Relaxed surfaces of LuAg3O6 (P3121)

Miller indices refer to the conventional cell with roughly a = 6.8 Å, c = 9.9 Å. A slab's termination, or an adsorbate's site, needn't be the most stable one. Unless it was free, the lattice is the bulk crystal's, which may come from another functional.

A (0001) slab with OH added as an adsorbate (9 Ag, 1 H, 3 Lu and 19 O atoms, net moment 1 μB), relaxed in r2SCAN with the first 16 atoms held:
32
Lattice="6.821 0 0 -3.4105 5.9072 0 0 0 23.5241" pbc="T T F"
O 1.068 2.125 6.504
O -0.423 4.809 6.515
O 2.645 4.854 6.507
Ag 2.781 2.954 7.111
Ag -0.593 2.931 7.239
Ag 1.119 5.893 7.242
Lu -2.266 5.858 7.392
O 3.017 1.144 7.869
O 4.465 3.649 7.875
O 6.037 1.086 8.098
O -2.123 5.775 9.661
O -0.519 3.221 9.834
O 0.98 5.716 9.86
Ag 2.847 0.956 10.397
Lu -0.615 1.065 10.512
Ag -2.274 3.939 10.512
Ag 1.153 3.918 10.634
O 1.385 2.016 11.19
O 4.29 2.058 11.205
O 2.876 4.707 11.357
O -0.539 1.15 12.887
O -1.933 4.034 13.039
O 0.918 4.028 13.246
Lu 2.984 4.896 13.605
Ag 4.554 2.047 13.674
Ag 1.102 2.059 13.804
Ag -0.594 5.073 14.016
O 1.23 0.219 14.638
O 2.824 2.811 14.576
O 4.296 0.256 14.915
H 3.293 1.517 15.882
O 3.88 0.775 16.174

A (0001) slab with OH added as an adsorbate (9 Ag, 1 H, 3 Lu and 19 O atoms, net moment 1 μB), relaxed in r2SCAN with the first 16 atoms held:
32
Lattice="6.821 0 0 -3.4105 5.9072 0 0 0 23.5241" pbc="T T F"
O 1.068 2.125 6.504
O -0.423 4.809 6.515
O 2.645 4.854 6.507
Ag 2.781 2.954 7.111
Ag -0.593 2.931 7.239
Ag 1.119 5.893 7.242
Lu -2.266 5.858 7.392
O 3.017 1.144 7.869
O 4.465 3.649 7.875
O 6.037 1.086 8.098
O -2.123 5.775 9.661
O -0.519 3.221 9.834
O 0.98 5.716 9.86
Ag 2.847 0.956 10.397
Lu -0.615 1.065 10.512
Ag -2.274 3.939 10.512
Ag 1.151 3.916 10.626
O 1.381 2.015 11.19
O 4.287 2.06 11.216
O 2.877 4.706 11.326
O -0.562 1.136 12.908
O -1.847 3.999 13.046
O 0.926 4.052 13.268
Lu 3.031 4.861 13.558
Ag 4.549 2.005 13.717
Ag 1.106 2.058 13.784
Ag -0.577 5.076 14.061
O 2.837 2.82 14.473
O 1.228 0.203 14.634
O 4.116 0.383 15.147
O 1.882 5.519 15.533
H 5.739 0.23 16.131

A (0001) slab with OH added as an adsorbate (9 Ag, 1 H, 3 Lu and 19 O atoms, net moment 1 μB), relaxed in r2SCAN with the first 16 atoms held:
32
Lattice="6.821 0 0 -3.4105 5.9072 0 0 0 23.5241" pbc="T T F"
O 1.068 2.125 6.504
O -0.423 4.809 6.515
O 2.645 4.854 6.507
Ag 2.781 2.954 7.111
Ag -0.593 2.931 7.239
Ag 1.119 5.893 7.242
Lu -2.266 5.858 7.392
O 3.017 1.144 7.869
O 4.465 3.649 7.875
O 6.037 1.086 8.098
O -2.123 5.775 9.661
O -0.519 3.221 9.834
O 0.98 5.716 9.86
Ag 2.847 0.956 10.397
Lu -0.615 1.065 10.512
Ag -2.274 3.939 10.512
Ag 1.165 3.922 10.628
O 1.383 2.009 11.171
O 4.291 2.059 11.195
O 2.883 4.724 11.365
O -0.558 1.231 12.908
O -2.001 3.901 13.157
O 0.895 3.897 13.153
Ag 4.59 2 13.746
Lu 2.86 4.933 13.744
Ag 1.118 1.996 13.756
Ag -0.553 5.019 13.879
O 2.855 2.722 14.422
O 1.302 0.187 14.51
O 4.406 0.197 14.494
O 2.679 4.269 15.899
H 3.391 3.861 16.407

A (0001) slab (9 Ag, 3 Lu and 18 O atoms), relaxed in r2SCAN with the first 16 atoms held:
30
Lattice="6.821 0 0 -3.4105 5.9072 0 0 0 23.5241" pbc="T T F"
O 1.068 2.125 6.504
O -0.423 4.809 6.515
O 2.645 4.854 6.507
Ag 2.781 2.954 7.111
Ag -0.593 2.931 7.239
Ag 1.119 5.893 7.242
Lu -2.266 5.858 7.392
O 3.017 1.144 7.869
O 4.465 3.649 7.875
O 6.037 1.086 8.098
O -2.123 5.775 9.661
O -0.519 3.221 9.834
O 0.98 5.716 9.86
Ag 2.847 0.956 10.397
Lu -0.615 1.065 10.512
Ag -2.274 3.939 10.512
Ag 1.159 3.919 10.628
O 1.381 2.009 11.165
O 4.291 2.06 11.19
O 2.881 4.726 11.364
O -0.551 1.222 12.925
O -1.986 3.865 13.148
O 0.908 3.866 13.155
Lu 2.879 4.89 13.631
Ag 1.154 1.978 13.783
Ag 4.577 1.98 13.785
Ag -0.542 4.974 13.912
O 1.292 0.136 14.517
O 4.442 0.138 14.517
O 2.865 2.769 14.508

A (0001) slab (9 Ag, 3 Lu and 18 O atoms), relaxed in HSE06+D4 with the first 16 atoms held:
30
Lattice="6.821 0 0 -3.4105 5.9072 0 0 0 23.5241" pbc="T T F"
O 1.068 2.125 6.504
O -0.423 4.809 6.515
O 2.645 4.854 6.507
Ag 2.781 2.954 7.111
Ag -0.593 2.931 7.239
Ag 1.119 5.893 7.242
Lu -2.266 5.858 7.392
O 3.017 1.144 7.869
O 4.465 3.649 7.875
O 6.037 1.086 8.098
O -2.123 5.775 9.661
O -0.519 3.221 9.834
O 0.98 5.716 9.86
Ag 2.847 0.956 10.397
Lu -0.615 1.065 10.512
Ag -2.274 3.939 10.512
Ag 1.163 3.918 10.576
O 1.394 2.028 11.095
O 4.281 2.069 11.136
O 2.876 4.693 11.312
O -0.549 1.22 12.907
O -1.98 3.832 13.141
O 0.901 3.832 13.141
Lu 2.875 4.862 13.582
Ag 1.156 1.956 13.723
Ag 4.578 1.957 13.73
Ag -0.541 4.951 13.842
O 1.315 0.125 14.408
O 4.422 0.124 14.413
O 2.865 2.718 14.415

A (0001) slab with OH added as an adsorbate (9 Ag, 1 H, 3 Lu and 19 O atoms, net moment 1 μB), relaxed in HSE06+D4 with the first 16 atoms held:
32
Lattice="6.821 0 0 -3.4105 5.9072 0 0 0 23.5241" pbc="T T F"
O 1.068 2.125 6.504
O -0.423 4.809 6.515
O 2.645 4.854 6.507
Ag 2.781 2.954 7.111
Ag -0.593 2.931 7.239
Ag 1.119 5.893 7.242
Lu -2.266 5.858 7.392
O 3.017 1.144 7.869
O 4.465 3.649 7.875
O 6.037 1.086 8.098
O -2.123 5.775 9.661
O -0.519 3.221 9.834
O 0.98 5.716 9.86
Ag 2.847 0.956 10.397
Lu -0.615 1.065 10.512
Ag -2.274 3.939 10.512
Ag 1.159 3.916 10.579
O 1.4 2.034 11.118
O 4.278 2.069 11.155
O 2.869 4.671 11.306
O -0.523 1.147 12.866
O -1.944 4.037 13.02
O 0.891 3.987 13.214
Ag 4.548 2.043 13.623
Lu 2.963 4.885 13.573
Ag 1.104 2.042 13.751
Ag -0.598 5.052 13.946
O 1.264 0.219 14.546
O 2.792 2.787 14.514
O 4.278 0.224 14.816
H 3.297 1.466 15.811
O 3.886 0.722 16.076

A (0001) slab with OH added as an adsorbate (9 Ag, 1 H, 3 Lu and 19 O atoms, net moment 1 μB), relaxed in HSE06+D4 with the first 16 atoms held:
32
Lattice="6.821 0 0 -3.4105 5.9072 0 0 0 23.5241" pbc="T T F"
O 1.068 2.125 6.504
O -0.423 4.809 6.515
O 2.645 4.854 6.507
Ag 2.781 2.954 7.111
Ag -0.593 2.931 7.239
Ag 1.119 5.893 7.242
Lu -2.266 5.858 7.392
O 3.017 1.144 7.869
O 4.465 3.649 7.875
O 6.037 1.086 8.098
O -2.123 5.775 9.661
O -0.519 3.221 9.834
O 0.98 5.716 9.86
Ag 2.847 0.956 10.397
Lu -0.615 1.065 10.512
Ag -2.274 3.939 10.512
Ag 1.156 3.915 10.575
O 1.396 2.035 11.114
O 4.277 2.07 11.165
O 2.871 4.673 11.276
O -0.53 1.14 12.883
O -1.846 4.018 13.011
O 0.91 4.009 13.236
Lu 3.027 4.853 13.518
Ag 1.123 2.044 13.728
Ag 4.559 1.999 13.664
Ag -0.571 5.054 13.996
O 2.823 2.8 14.398
O 1.273 0.208 14.545
O 4.116 0.336 15.072
O 1.855 5.494 15.484
H 5.667 0.175 16.134
